Relaxed crystal structures

Cu6Al2Si (Immm), relaxed in r2SCAN:
{"group": "Immm", "cell": {"a": 2.859, "b": 7.905, "c": 9.658}, "sites": [["Si", "2a", 0, 0, 0], ["Al", "4i", 0, 0, 0.3405], ["Cu", "4g", 0, 0.324, 0], ["Cu", "8l", 0, 0.3381, 0.3329]]}

Cu6AlSi (Pmm2), relaxed in r2SCAN:
{"group": "Pmm2", "cell": {"a": 5.146, "b": 4.124, "c": 4.457}, "sites": [["Al", "1a", 0, 0, 0], ["Cu", "1c", 0.5, 0, 0.0213], ["Cu", "2e", 0.2555, 0, 0.5094], ["Cu", "1b", 0, 0.5, 0.3446], ["Si", "1d", 0.5, 0.5, 0.3426], ["Cu", "2f", 0.2537, 0.5, 0.8419]]}

Cu4AlSi (Amm2), relaxed in r2SCAN:
{"group": "Amm2", "cell": {"a": 4.146, "b": 7.73, "c": 4.498}, "sites": [["Al", "2a", 0, 0, 0], ["Cu", "4d", 0, 0.3362, -0.0016], ["Si", "2b", 0.5, 0, 0.3717], ["Cu", "4e", 0.5, 0.3319, 0.3534]]}

Cu6AlSi (P-6m2), relaxed in r2SCAN:
{"group": "P-6m2", "cell": {"a": 5.148, "c": 4.128}, "sites": [["Al", "1c", "1/3", "2/3", 0], ["Cu", "3j", 0.8321, 0.1679, 0], ["Si", "1f", "2/3", "1/3", 0.5], ["Cu", "3k", 0.1657, 0.8343, 0.5]]}

Cu4AlSi (P21/m), relaxed in r2SCAN:
{"group": "P2_1/m", "cell": {"a": 4.473, "b": 4.163, "c": 7.742, "beta": 90.21}, "sites": [["Cu", "2e", 0.1444, 0.25, 0.1702], ["Cu", "2e", 0.1596, 0.25, 0.5093], ["Cu", "2e", 0.6582, 0.25, 0.0085], ["Cu", "2e", 0.6697, 0.25, 0.6772], ["Al", "2e", 0.6474, 0.25, 0.3467], ["Si", "2e", 0.1689, 0.25, 0.8383]]}

Cu4AlSi (C2/m), relaxed in r2SCAN:
{"group": "C2/m", "cell": {"a": 8.115, "b": 3.541, "c": 5.323, "beta": 109.18}, "sites": [["Al", "2a", 0, 0, 0], ["Si", "2c", 0, 0, 0.5], ["Cu", "4i", 0.3375, 0, 0.1713], ["Cu", "4i", 0.3308, 0, 0.6648]]}

Cu4AlSi (P3m1), relaxed in r2SCAN:
{"group": "P3m1", "cell": {"a": 4.072, "c": 5.039}, "sites": [["Cu", "1a", 0, 0, 0], ["Cu", "1a", 0, 0, 0.4981], ["Al", "1b", "1/3", "2/3", 0.2942], ["Cu", "1b", "1/3", "2/3", 0.796], ["Cu", "1c", "2/3", "1/3", 0.1499], ["Si", "1c", "2/3", "1/3", 0.6602]]}
